Relaxed structures from a DFT study of an O vacancy holding one H in amorphous In-Ga oxide (In:Ga = 2:1)

They can include metastable forms and reference structures, such as a clean host or a free molecule. Learned potentials proposed many of the starting structures, and made any amorphous part.

A periodic cell (Ga24HIn48O107, charge +1), relaxed in r2SCAN:
180
Lattice="13.2524 0 0 0 13.2524 0 0 0 13.2524" pbc="T T T"
O 13.201 0.927 0.132
O 9.728 6.844 0.115
O 6.407 11.103 0.178
Ga 4.184 7.295 0.391
O 10.516 2.168 0.504
Ga 12.255 2.724 0.619
O 12.003 4.671 0.564
Ga 0.588 5.256 0.598
Ga 10.174 5.085 0.728
O 9.603 9.628 0.743
O 11.867 11.373 0.705
In 4.088 0.16 0.779
O 1.723 3.853 0.93
H 7.004 8.858 1.029
O 1.132 9.96 0.962
O 3.157 11.626 1.006
O 8.431 12.782 1.249
O 7.376 6.341 1.339
Ga 12.493 12.96 1.294
O 2.772 1.625 1.473
O 4.404 5.891 1.529
O 4.017 8.832 1.466
In 3.688 3.807 1.603
In 8.694 8.038 1.735
In 0.247 8.242 1.843
In 10.003 11.337 1.849
O 7.563 2.537 1.933
O 0.973 6.305 2.039
In 9.366 1.27 2.089
Ga 1.713 11.262 2.122
In 6.73 11.563 2.215
O 12.862 2.442 2.348
O 5.4 13.231 2.392
O 9.771 5.155 2.473
Ga 5.937 6.398 2.479
O 11.089 13.22 2.499
O 11.526 7.844 2.608
O 0.569 12.683 2.616
In 1.4 1.517 3.098
O 8.34 10.657 3.14
O 4.639 3.052 3.25
Ga 4.394 9.227 3.307
In 6.238 1.64 3.461
O 5.811 7.952 3.45
O 2.742 10.784 3.528
In 8.262 4.279 3.58
O 5.409 10.725 3.632
O 10.066 2.626 3.74
O 8.897 7.674 3.742
O 0.288 9.468 3.667
O 6.346 5.186 3.789
O 10.971 10.79 3.761
Ga 11.888 2.939 3.864
In 1.13 5.157 3.913
Ga 11.741 9.145 3.922
In 10.763 6.277 3.962
O 8.688 0.295 4.061
O 12.291 4.713 4.152
In 4.127 12.331 4.2
O 3.323 5.571 4.31
In 12.128 12.549 4.345
O 1.656 3.179 4.409
O 2.67 0.57 4.453
Ga 4.788 4.448 4.494
O 12.565 1.385 4.795
O 7.487 2.755 4.795
O 5.651 0.287 4.928
In 7.311 8.222 4.937
In 9.056 11.552 4.877
O 0.876 6.92 4.993
O 3.577 8.812 5.048
Ga 9.019 1.787 5.106
O 9.397 5.222 5.193
In 1.631 10.187 5.211
O 11.327 7.97 5.35
O 0.193 11.676 5.734
In 3.007 2.162 5.768
In 2.812 6.973 5.794
O 4.601 3.474 5.994
O 10.724 12.232 6.035
O 8.903 9.758 6.139
O 3.22 11.454 6.158
O 7.017 6.582 6.348
O 6.359 9.388 6.32
O 9.82 1.726 6.749
Ga 8.704 5.887 6.715
In 13.104 7.568 6.711
Ga 10.256 8.698 6.746
O 8.089 12.274 6.682
In 12.839 1.479 6.841
In 4.441 9.861 6.802
In 6.165 0.129 6.851
O 1.495 8.894 6.928
O 4.185 1.054 7.294
Ga 7.444 10.579 7.316
O 1.592 1.471 7.384
O 12.221 3.353 7.437
O 1.48 5.797 7.415
O 4.054 6.662 7.436
Ga 9.851 13.199 7.412
O 11.849 9.199 7.597
In 12.443 11.505 7.561
O 9.314 7.415 7.656
O 5.663 11.532 7.674
In 2.755 12.807 7.696
O 6.924 1.731 7.828
O 12.018 6.189 7.838
Ga 5.846 6.486 7.786
Ga 13.235 4.828 7.943
In 5.183 2.96 7.961
O 11.773 0.243 8.069
O 9.242 4.829 8.142
O 6.218 4.76 8.328
In 10.349 3.022 8.411
O 3.276 3.845 8.465
O 1.178 11.543 8.582
Ga 2.915 5.733 8.708
O 3.935 9.636 8.853
In 1.784 9.487 8.986
O 9.142 0.003 9.094
O 7.468 10.143 9.091
O 11.059 11.06 9.083
In 1.874 2.617 9.33
O 6.131 7.545 9.269
In 10.537 6.121 9.366
O 0.633 4.292 9.581
O 2.297 7.508 9.645
Ga 11.546 9.379 9.597
In 7.664 4.547 9.729
In 8.081 8.253 9.682
In 5.423 11.028 9.737
O 3.575 12.586 9.671
In 7.488 1.135 9.762
O 8.782 2.803 9.81
O 10.243 8.133 9.996
O 5.541 2.385 10.088
O 0.016 8.989 10.1
O 0.879 1.061 10.252
O 11.063 4.054 10.276
O 3.995 5.771 10.283
In 10.585 12.514 10.439
O 8.517 6.283 10.543
In 4.382 7.85 10.511
O 6.294 12.772 10.575
In 1.651 12.376 10.663
O 12.11 6.359 10.867
In 4.487 0.799 10.976
O 11.042 1.214 10.953
O 2.996 2.705 11.138
Ga 12.779 4.55 11.073
In 4.602 4.06 11.181
In 0.982 7.39 11.297
O 12.764 12.284 11.319
Ga 12.749 0.989 11.482
O 4.933 9.8 11.506
O 1.765 10.456 11.48
O 6.657 4.45 11.61
O 11.106 9.785 11.631
In 9.821 2.708 11.736
O 7.968 8.999 11.734
O 9.147 11.856 11.813
O 8.048 1.505 11.979
O 13.076 2.936 12.097
O 0.946 5.475 12.088
In 11.11 7.696 12.122
O 2.823 0.246 12.219
Ga 9.357 10.121 12.24
O 2.939 7.862 12.382
In 13.014 10.408 12.444
In 7.614 6.124 12.508
O 5.704 7.441 12.48
In 7.385 12.79 12.552
Ga 6.394 9.322 12.743
In 1.874 2.142 12.813
O 5.642 0.845 12.856
O 8.944 4.281 12.88
O 12.997 8.161 12.958
In 3.128 9.968 13.001
In 6.815 2.771 13.165
O 4.824 3.447 13.211

A periodic cell (Ga24HIn48O107, charge +1), relaxed in HSE06:
180
Lattice="13.2524 0 0 0 13.2524 0 0 0 13.2524" pbc="T T T"
O 13.194 0.931 0.138
O 9.746 6.852 0.126
O 6.428 11.098 0.169
Ga 4.201 7.306 0.402
O 10.509 2.168 0.507
Ga 12.246 2.719 0.624
O 12.006 4.663 0.594
Ga 0.589 5.247 0.605
Ga 10.181 5.091 0.737
O 11.856 11.395 0.717
In 4.081 0.152 0.769
O 9.586 9.645 0.757
O 1.75 3.859 0.903
H 6.993 8.857 1.028
O 1.116 9.958 0.999
O 3.145 11.624 0.995
O 8.442 12.784 1.232
O 7.37 6.351 1.317
Ga 12.489 12.974 1.313
O 2.775 1.625 1.451
O 4.417 5.891 1.525
O 4.007 8.832 1.478
In 3.704 3.813 1.57
In 8.677 8.041 1.716
O 7.547 2.5 1.905
In 0.255 8.23 1.859
In 9.998 11.346 1.863
In 9.359 1.268 2.085
O 0.965 6.292 2.052
Ga 1.714 11.275 2.129
In 6.728 11.575 2.199
O 12.873 2.434 2.35
O 5.399 13.237 2.373
O 9.747 5.166 2.478
Ga 5.948 6.388 2.478
O 11.088 13.225 2.514
O 11.544 7.84 2.625
O 0.574 12.697 2.614
In 1.423 1.53 3.077
O 8.336 10.708 3.144
O 4.644 3.073 3.219
Ga 4.404 9.22 3.31
In 6.224 1.65 3.442
O 5.811 7.941 3.45
O 2.726 10.813 3.545
In 8.267 4.297 3.611
O 5.389 10.738 3.592
O 10.07 2.635 3.732
O 8.877 7.695 3.719
O 0.3 9.425 3.697
O 6.342 5.18 3.792
O 10.981 10.792 3.759
Ga 11.893 2.934 3.86
In 1.123 5.152 3.93
In 10.764 6.282 3.949
Ga 11.747 9.148 3.929
O 8.712 0.3 4.058
O 12.285 4.711 4.137
In 4.127 12.34 4.189
O 3.312 5.571 4.335
O 2.691 0.593 4.424
O 1.652 3.175 4.407
In 12.108 12.563 4.362
Ga 4.771 4.443 4.489
O 12.539 1.391 4.82
O 7.496 2.748 4.762
O 5.661 0.284 4.903
In 7.304 8.214 4.931
In 9.052 11.565 4.881
O 0.876 6.874 5.046
O 3.577 8.816 5.049
Ga 9.03 1.789 5.092
O 9.393 5.261 5.193
In 1.624 10.202 5.215
O 11.319 7.973 5.35
O 0.167 11.662 5.735
In 2.991 2.15 5.773
In 2.811 6.983 5.804
O 4.589 3.449 5.98
O 10.709 12.245 6.028
O 8.909 9.773 6.142
O 3.213 11.47 6.155
O 6.359 9.428 6.265
O 7.024 6.603 6.368
Ga 8.713 5.913 6.725
In 13.086 7.575 6.716
Ga 10.254 8.71 6.745
O 8.081 12.28 6.672
In 6.157 0.127 6.825
In 12.844 1.505 6.848
O 9.798 1.746 6.754
In 4.453 9.893 6.776
O 1.477 8.891 6.913
O 4.175 1.041 7.272
Ga 7.446 10.584 7.297
O 1.587 1.468 7.393
O 12.217 3.367 7.447
O 4.058 6.632 7.428
Ga 9.857 13.219 7.402
O 1.487 5.797 7.47
O 11.841 9.207 7.595
In 12.459 11.517 7.575
O 9.321 7.429 7.657
O 5.669 11.544 7.665
In 2.764 12.8 7.71
O 6.893 1.709 7.832
Ga 5.846 6.473 7.797
O 12.025 6.2 7.859
O 11.781 0.247 8.039
In 5.175 2.948 7.952
Ga 13.235 4.838 7.972
O 9.244 4.851 8.15
O 6.221 4.744 8.333
In 10.342 3.052 8.402
O 3.278 3.819 8.474
O 1.19 11.532 8.586
Ga 2.94 5.711 8.709
O 3.93 9.671 8.801
In 1.8 9.468 8.955
O 7.444 10.117 9.062
O 11.119 11.065 9.115
O 9.151 13.25 9.085
O 6.126 7.537 9.275
In 1.872 2.611 9.35
In 10.535 6.135 9.377
O 0.616 4.26 9.596
Ga 11.566 9.365 9.598
In 7.49 1.123 9.745
In 7.668 4.544 9.729
O 2.35 7.536 9.684
In 8.075 8.255 9.694
In 5.429 11.013 9.716
O 3.56 12.59 9.678
O 8.776 2.799 9.794
O 10.24 8.142 9.997
O 5.522 2.361 10.083
O 0.039 8.943 10.06
O 0.885 1.058 10.278
O 11.052 4.047 10.27
O 4.001 5.746 10.289
In 10.581 12.517 10.436
O 8.497 6.285 10.544
In 4.397 7.824 10.536
O 6.298 12.759 10.559
In 1.645 12.367 10.673
O 12.078 6.347 10.879
In 4.493 0.775 10.972
O 11.038 1.201 10.975
O 2.99 2.712 11.147
Ga 12.766 4.547 11.079
In 4.613 4.033 11.169
In 1.003 7.409 11.308
O 12.768 12.285 11.336
Ga 12.746 0.98 11.495
O 4.933 9.789 11.485
O 1.731 10.47 11.53
O 6.67 4.423 11.604
In 9.813 2.699 11.73
O 7.976 9.018 11.725
O 11.126 9.76 11.653
O 9.154 11.842 11.795
O 8.041 1.495 11.96
O 13.069 2.941 12.111
O 0.913 5.503 12.095
In 11.135 7.688 12.14
O 2.832 0.252 12.212
Ga 9.375 10.117 12.249
O 2.945 7.865 12.406
In 7.621 6.085 12.507
O 5.706 7.444 12.479
In 13.002 10.425 12.484
In 7.397 12.775 12.535
Ga 6.398 9.326 12.72
O 5.64 0.813 12.843
In 1.872 2.138 12.804
O 8.979 4.292 12.862
O 13.013 8.168 12.966
In 3.102 9.956 13.018
In 6.799 2.721 13.156
O 4.842 3.442 13.196

A periodic cell (Ga24HIn48O107, charge +1), relaxed in r2SCAN:
180
Lattice="13.2524 0 0 0 13.2524 0 0 0 13.2524" pbc="T T T"
O 9.83 6.745 0.061
O 13.158 0.922 0.15
O 6.607 10.935 0.202
Ga 4.181 7.546 0.524
O 10.49 2.235 0.552
Ga 12.259 2.693 0.644
O 12 4.632 0.6
Ga 0.567 5.25 0.63
Ga 10.169 4.988 0.733
O 11.768 11.38 0.685
In 4.109 0.202 0.787
H 5.173 8.977 0.78
O 9.428 9.568 0.837
O 1.169 10.226 0.806
O 1.771 3.881 0.93
O 3.421 11.53 1.03
O 7.377 6.856 1.229
O 8.421 12.768 1.272
Ga 12.473 12.921 1.3
O 4.557 5.964 1.398
O 2.747 1.6 1.47
In 3.738 3.94 1.577
In 0.985 8.328 1.818
O 7.563 2.53 1.95
In 9.185 7.789 1.902
In 9.949 11.298 1.874
O 3.163 8.458 1.981
Ga 1.835 11.396 2.046
In 9.356 1.247 2.107
O 0.907 6.269 2.09
In 6.677 11.505 2.24
O 12.886 2.463 2.372
O 9.646 5.299 2.447
Ga 6.025 6.511 2.426
O 5.415 13.221 2.388
O 11.094 13.217 2.522
O 11.278 7.739 2.594
O 0.61 12.725 2.563
In 1.418 1.531 3.113
O 4.639 3.089 3.213
O 8.291 10.673 3.213
Ga 4.192 9.173 3.39
In 6.215 1.643 3.454
O 5.693 7.982 3.465
In 8.274 4.253 3.611
O 0.337 9.35 3.572
O 5.278 10.664 3.578
O 2.652 10.869 3.557
O 10.055 2.658 3.731
O 6.38 5.208 3.669
O 11.002 10.726 3.73
Ga 11.787 9.057 3.769
Ga 11.89 2.906 3.884
In 1.113 5.151 3.931
O 8.826 7.572 3.926
O 8.743 0.302 4.084
In 10.776 6.21 4.079
O 12.277 4.68 4.189
In 4.117 12.332 4.234
O 3.333 5.58 4.292
In 12.089 12.53 4.346
O 2.718 0.63 4.466
O 1.621 3.189 4.453
Ga 4.829 4.489 4.452
O 12.541 1.365 4.817
O 7.468 2.736 4.808
O 5.728 0.214 4.895
In 7.218 8.247 4.932
In 9.051 11.564 4.907
O 0.864 6.89 5.04
Ga 9.024 1.798 5.121
O 3.479 8.831 5.141
In 1.576 10.183 5.218
O 9.418 5.103 5.253
O 11.374 7.979 5.323
O 0.153 11.654 5.713
In 3.007 2.239 5.787
In 2.792 6.938 5.817
O 4.654 3.51 5.96
O 10.72 12.225 6.048
O 3.199 11.478 6.145
O 8.882 9.799 6.167
O 6.971 6.537 6.314
O 6.328 9.398 6.343
Ga 8.675 5.884 6.703
In 13.076 7.59 6.741
Ga 10.235 8.695 6.676
O 8.102 12.302 6.717
In 6.188 0.163 6.835
O 9.82 1.734 6.765
In 4.412 9.891 6.811
In 12.824 1.478 6.861
O 1.416 8.942 6.97
O 4.2 1.083 7.244
Ga 7.442 10.591 7.324
O 1.583 1.482 7.386
O 4.032 6.635 7.449
Ga 9.847 13.204 7.436
O 12.214 3.353 7.472
O 1.463 5.806 7.454
O 9.29 7.418 7.591
O 11.793 9.215 7.587
In 12.414 11.488 7.56
O 5.664 11.566 7.64
In 2.75 12.845 7.656
O 6.934 1.747 7.846
Ga 5.832 6.47 7.766
O 11.993 6.192 7.857
In 5.188 2.962 7.954
Ga 13.213 4.838 7.973
O 11.76 0.232 8.075
O 9.215 4.846 8.162
In 10.323 3.052 8.413
O 3.248 3.806 8.39
O 6.185 4.761 8.364
O 1.154 11.59 8.543
Ga 2.903 5.685 8.702
O 3.905 9.685 8.827
In 1.76 9.535 9.028
O 9.143 0.005 9.125
O 7.437 10.154 9.102
O 11.083 11.059 9.142
O 6.113 7.554 9.225
In 1.867 2.617 9.334
In 10.511 6.138 9.396
O 0.642 4.303 9.602
Ga 11.512 9.343 9.574
O 3.551 12.656 9.637
O 2.328 7.56 9.684
In 8.06 8.258 9.666
In 5.402 11.069 9.68
In 7.484 1.133 9.782
O 8.772 2.811 9.829
In 7.639 4.544 9.753
O 10.193 8.147 9.967
O 5.545 2.393 10.102
O 13.222 8.953 10.099
O 0.824 1.096 10.251
O 11.058 4.052 10.316
O 3.915 5.718 10.291
O 8.505 6.282 10.519
In 4.384 7.8 10.491
In 10.548 12.488 10.491
In 1.603 12.429 10.587
O 6.288 12.768 10.578
O 12.125 6.364 10.864
In 4.484 0.801 10.989
O 11.007 1.186 11.022
O 3.002 2.676 11.137
Ga 12.786 4.554 11.092
In 4.61 4.055 11.215
In 1.028 7.409 11.318
O 1.732 10.476 11.288
O 12.75 12.289 11.337
O 4.87 9.893 11.416
Ga 12.724 0.997 11.51
O 6.644 4.495 11.645
In 9.807 2.716 11.749
O 11.067 9.689 11.731
O 7.901 8.886 11.789
O 9.122 11.746 11.825
O 8.059 1.476 11.992
O 13.092 2.939 12.121
O 0.934 5.496 12.123
O 2.804 0.201 12.235
In 11.276 7.66 12.23
O 5.665 7.417 12.284
Ga 9.293 10.011 12.315
In 12.965 10.429 12.436
In 7.602 6.253 12.469
O 2.949 8.021 12.456
Ga 6.237 9.291 12.617
In 7.402 12.743 12.567
O 5.67 0.796 12.85
In 1.883 2.146 12.831
In 3.109 10.145 12.778
O 8.86 4.256 12.923
O 13.17 8.195 13.028
In 6.857 2.786 13.167
O 4.823 3.355 13.215

A periodic cell (Ga24HIn48O107, charge +1), relaxed in HSE06:
180
Lattice="13.2524 0 0 0 13.2524 0 0 0 13.2524" pbc="T T T"
O 9.844 6.739 0.09
O 13.146 0.929 0.158
O 6.599 10.944 0.2
O 10.483 2.247 0.555
Ga 12.253 2.692 0.646
O 12.001 4.631 0.62
Ga 0.571 5.245 0.635
Ga 4.197 7.563 0.552
Ga 10.163 4.972 0.745
O 11.763 11.395 0.698
In 4.108 0.196 0.769
H 5.174 8.995 0.787
O 9.428 9.572 0.849
O 1.165 10.214 0.832
O 1.806 3.898 0.889
O 3.404 11.534 0.999
O 7.385 6.831 1.226
O 8.44 12.773 1.249
Ga 12.475 12.93 1.317
O 2.754 1.603 1.438
O 4.568 5.974 1.409
In 3.761 3.952 1.538
In 1.026 8.32 1.842
O 7.55 2.499 1.925
In 9.174 7.793 1.903
In 9.947 11.306 1.878
O 3.176 8.448 2.011
Ga 1.841 11.401 2.041
In 9.354 1.246 2.105
O 0.91 6.261 2.101
In 6.671 11.517 2.229
O 12.899 2.463 2.372
Ga 6.039 6.507 2.436
O 5.414 13.227 2.367
O 9.637 5.274 2.457
O 0.632 12.741 2.544
O 11.099 13.221 2.534
O 11.25 7.735 2.607
In 1.441 1.546 3.08
O 4.639 3.116 3.183
O 8.289 10.724 3.203
In 6.196 1.657 3.428
Ga 4.204 9.169 3.408
O 5.702 7.981 3.468
In 8.267 4.265 3.632
O 0.342 9.302 3.592
O 5.26 10.681 3.552
O 2.639 10.88 3.561
O 10.059 2.658 3.725
O 6.371 5.207 3.685
O 11.011 10.727 3.719
Ga 11.786 9.055 3.768
Ga 11.894 2.904 3.878
O 8.795 7.575 3.914
In 1.108 5.15 3.951
O 8.765 0.305 4.08
In 10.772 6.205 4.069
O 12.272 4.68 4.177
In 4.108 12.34 4.223
O 3.316 5.589 4.334
O 2.732 0.648 4.428
O 1.623 3.185 4.442
In 12.061 12.543 4.366
Ga 4.801 4.49 4.452
O 12.513 1.372 4.839
O 7.473 2.725 4.774
O 5.715 0.231 4.867
In 7.204 8.22 4.948
In 9.039 11.575 4.906
Ga 9.032 1.801 5.106
O 0.855 6.845 5.103
O 9.412 5.119 5.249
O 3.479 8.834 5.153
In 1.568 10.195 5.216
O 11.365 7.979 5.318
O 0.125 11.636 5.705
In 2.993 2.219 5.783
In 2.78 6.953 5.848
O 4.635 3.488 5.948
O 10.701 12.232 6.042
O 3.188 11.502 6.131
O 8.882 9.819 6.166
O 6.972 6.537 6.339
O 6.324 9.428 6.303
Ga 8.686 5.896 6.704
In 13.048 7.611 6.748
Ga 10.23 8.713 6.666
O 8.089 12.312 6.701
In 6.178 0.163 6.8
O 9.796 1.756 6.77
In 4.419 9.933 6.782
In 12.827 1.509 6.866
O 1.402 8.939 6.956
O 4.188 1.07 7.222
Ga 7.437 10.602 7.304
O 1.577 1.48 7.391
O 4.04 6.597 7.448
Ga 9.85 13.227 7.423
O 12.212 3.374 7.481
O 1.481 5.799 7.516
O 9.297 7.424 7.555
O 11.783 9.242 7.572
In 12.425 11.501 7.566
O 5.666 11.585 7.623
In 2.754 12.841 7.667
O 6.906 1.722 7.842
Ga 5.833 6.451 7.784
In 5.186 2.945 7.941
O 12.007 6.214 7.89
O 11.765 0.239 8.04
Ga 13.215 4.855 8.006
O 9.223 4.873 8.175
In 10.322 3.085 8.407
O 3.257 3.764 8.408
O 6.184 4.74 8.38
O 1.162 11.585 8.544
Ga 2.942 5.634 8.695
O 3.892 9.75 8.772
In 1.776 9.527 9.007
O 7.399 10.141 9.074
O 9.148 13.244 9.114
O 6.105 7.543 9.237
O 11.168 11.068 9.189
In 1.857 2.608 9.355
In 10.495 6.18 9.406
O 0.62 4.272 9.622
Ga 11.534 9.329 9.574
O 3.534 12.666 9.64
O 2.395 7.615 9.741
In 8.04 8.277 9.686
In 5.401 11.063 9.656
In 7.484 1.121 9.761
O 8.765 2.805 9.807
In 7.653 4.548 9.754
O 10.156 8.195 9.904
O 13.245 8.882 10.042
O 5.533 2.364 10.093
O 0.825 1.09 10.275
O 11.044 4.027 10.32
O 3.909 5.688 10.301
O 8.491 6.295 10.525
In 4.406 7.758 10.531
In 10.539 12.488 10.488
In 1.595 12.42 10.591
O 6.292 12.755 10.562
O 12.049 6.35 10.887
In 4.491 0.779 10.984
O 11.002 1.163 11.05
O 3 2.677 11.141
Ga 12.759 4.554 11.099
In 4.627 4.021 11.194
In 1.064 7.438 11.329
O 1.701 10.475 11.311
O 4.865 9.883 11.399
O 12.766 12.285 11.367
Ga 12.721 0.983 11.527
O 6.654 4.479 11.628
In 9.804 2.708 11.735
O 7.903 8.915 11.783
O 11.099 9.624 11.759
O 9.138 11.721 11.818
O 8.057 1.466 11.969
O 13.092 2.944 12.136
O 0.881 5.538 12.124
O 2.813 0.207 12.223
O 5.683 7.424 12.296
In 11.333 7.626 12.317
Ga 9.325 9.99 12.319
In 7.602 6.22 12.474
O 2.963 8.027 12.496
In 12.96 10.442 12.476
Ga 6.24 9.306 12.599
In 7.418 12.729 12.552
O 5.674 0.773 12.835
In 1.882 2.145 12.817
In 3.104 10.144 12.763
O 8.871 4.254 12.909
O 13.21 8.196 13.043
In 6.86 2.751 13.154
O 4.855 3.362 13.199

A periodic cell (Ga24HIn48O107, charge +1), relaxed in r2SCAN:
180
Lattice="13.2524 0 0 0 13.2524 0 0 0 13.2524" pbc="T T T"
O 9.854 6.776 0.081
O 13.15 0.903 0.16
O 10.487 2.181 0.534
Ga 4.152 7.338 0.456
Ga 12.252 2.669 0.63
O 12.005 4.613 0.585
Ga 0.576 5.238 0.611
Ga 10.188 5.011 0.733
O 11.766 11.335 0.715
In 4.083 0.176 0.805
O 9.358 9.612 0.811
O 1.78 3.891 0.939
O 5.857 9.941 1.004
O 1.042 10.027 0.977
O 3.123 11.647 1.035
O 7.431 6.744 1.29
O 8.31 12.683 1.264
Ga 12.413 12.918 1.288
O 2.756 1.628 1.494
O 4.56 5.863 1.455
In 3.743 3.83 1.614
O 3.541 8.627 1.689
O 7.557 2.509 1.926
In 9.178 7.831 1.876
In 0.285 8.251 1.853
In 9.911 11.298 1.886
In 9.307 1.217 2.077
O 0.893 6.283 2.068
Ga 1.666 11.304 2.138
In 6.612 11.363 2.283
O 12.867 2.458 2.365
Ga 6.028 6.492 2.449
O 5.389 13.128 2.411
O 9.701 5.317 2.461
O 11.015 13.202 2.5
O 11.417 7.856 2.589
O 0.49 12.696 2.628
In 1.383 1.515 3.11
O 4.68 3.026 3.242
Ga 4.327 9.195 3.315
O 8.286 10.642 3.255
In 6.259 1.571 3.449
O 5.769 7.957 3.508
In 8.291 4.253 3.593
O 2.657 10.838 3.561
O 10.037 2.647 3.717
O 6.398 5.189 3.688
O 0.255 9.398 3.683
O 5.319 10.671 3.839
O 10.945 10.777 3.77
Ga 11.868 2.917 3.87
In 1.135 5.134 3.91
O 8.947 7.656 3.91
Ga 11.708 9.134 3.935
O 8.636 0.322 4.067
In 10.787 6.222 4.094
O 12.281 4.688 4.174
In 4.076 12.329 4.246
O 3.359 5.548 4.259
In 12.101 12.543 4.343
O 1.642 3.176 4.432
O 2.636 0.585 4.48
Ga 4.855 4.448 4.454
O 12.529 1.378 4.802
O 7.46 2.755 4.793
In 7.293 8.277 4.946
In 9.027 11.583 4.922
O 5.583 0.326 4.955
O 0.891 6.878 5.009
Ga 9 1.806 5.117
O 3.513 8.809 5.075
O 9.405 5.13 5.245
In 1.6 10.171 5.23
O 11.352 7.952 5.37
O 0.155 11.654 5.731
In 3.034 2.185 5.767
In 2.842 6.93 5.764
O 4.617 3.519 5.983
O 10.706 12.266 6.027
O 8.912 9.797 6.202
O 3.182 11.47 6.186
O 6.99 6.561 6.321
O 6.372 9.329 6.431
Ga 8.662 5.866 6.719
In 13.124 7.552 6.732
O 8.082 12.304 6.726
In 12.835 1.482 6.843
O 9.815 1.743 6.751
Ga 10.247 8.688 6.755
In 4.442 9.882 6.765
In 6.152 0.158 6.863
O 1.441 8.922 6.954
O 4.177 1.09 7.327
O 1.585 1.482 7.382
O 1.466 5.806 7.436
O 4.047 6.661 7.436
Ga 7.445 10.592 7.364
Ga 9.856 13.217 7.425
O 12.204 3.345 7.453
O 9.288 7.401 7.642
O 11.837 9.184 7.611
In 12.449 11.503 7.575
O 5.666 11.544 7.651
In 2.739 12.83 7.713
O 6.926 1.779 7.801
O 11.996 6.16 7.799
Ga 5.845 6.516 7.782
Ga 13.229 4.816 7.949
In 5.188 3.005 7.96
O 11.775 0.239 8.07
O 9.22 4.83 8.16
O 6.222 4.795 8.349
In 10.33 3.033 8.422
O 3.27 3.857 8.448
O 1.167 11.563 8.607
Ga 2.912 5.738 8.707
O 3.914 9.663 8.812
In 1.778 9.511 8.99
O 9.173 0.051 9.117
O 7.469 10.172 9.147
O 11.067 11.063 9.096
In 1.888 2.605 9.322
In 10.531 6.122 9.339
O 6.126 7.552 9.285
O 0.633 4.265 9.578
O 2.287 7.533 9.646
Ga 11.551 9.377 9.586
In 7.493 1.177 9.726
In 8.081 8.261 9.669
In 5.375 11.089 9.713
O 3.568 12.619 9.684
O 8.771 2.84 9.839
In 7.635 4.575 9.781
O 10.249 8.134 9.968
O 5.573 2.459 10.11
O 0.012 9.03 10.148
O 0.895 1.052 10.263
O 11.061 4.056 10.314
O 3.967 5.791 10.293
O 8.541 6.296 10.545
In 4.357 7.879 10.509
In 10.619 12.525 10.45
O 6.273 12.865 10.47
In 1.671 12.373 10.704
O 12.164 6.359 10.784
In 4.507 0.845 10.986
O 11.061 1.233 10.973
O 3.009 2.725 11.125
Ga 12.795 4.538 11.069
In 4.602 4.099 11.204
In 1.011 7.398 11.314
O 12.766 12.284 11.342
O 4.857 9.864 11.428
Ga 12.769 0.991 11.495
O 1.77 10.47 11.542
In 9.829 2.721 11.747
O 6.635 4.565 11.679
O 11.076 9.728 11.693
O 7.968 8.856 11.8
O 9.258 11.838 11.853
O 8.059 1.517 11.99
O 13.117 2.924 12.119
O 0.928 5.473 12.103
In 11.174 7.653 12.062
O 2.841 0.283 12.237
Ga 9.322 10.08 12.276
O 2.938 7.886 12.394
H 6.859 11.102 12.419
In 7.629 6.287 12.504
O 5.649 7.53 12.499
In 12.989 10.406 12.452
In 7.445 12.802 12.496
Ga 6.312 9.393 12.599
In 1.906 2.177 12.822
O 5.67 0.769 12.869
O 8.892 4.269 12.923
O 13.025 8.13 12.979
In 3.11 9.956 13.097
In 6.838 2.802 13.158
O 4.807 3.343 13.196
